Relaxed crystal structures

YZr4N6 (Cmcm), relaxed in r2SCAN:
{"group": "Cmcm", "cell": {"a": 3.203, "b": 10.714, "c": 16.362}, "sites": [["Y", "4c", 0, 0.1492, 0.25], ["Zr", "8f", 0, 0.1066, 0.6382], ["Zr", "8f", 0, 0.3694, 0.5483], ["N", "4a", 0, 0, 0], ["N", "4c", 0, 0.8064, 0.25], ["N", "8f", 0, 0.2714, 0.082], ["N", "8f", 0, 0.4652, 0.6596]]}

PrN (Fm-3m), relaxed in r2SCAN:
{"group": "Fm-3m", "cell": {"a": 5.216}, "sites": [["Pr", "4a", 0, 0, 0], ["N", "4b", 0.5, 0.5, 0.5]]}

YZr4N6 (Cmcm), relaxed in PBEsol:
{"group": "Cmcm", "cell": {"a": 3.182, "b": 10.652, "c": 16.193}, "sites": [["Y", "4c", 0, 0.1503, 0.25], ["Zr", "8f", 0, 0.1054, 0.6377], ["Zr", "8f", 0, 0.3686, 0.5483], ["N", "4a", 0, 0, 0], ["N", "4c", 0, 0.807, 0.25], ["N", "8f", 0, 0.2714, 0.0822], ["N", "8f", 0, 0.4647, 0.6604]]}
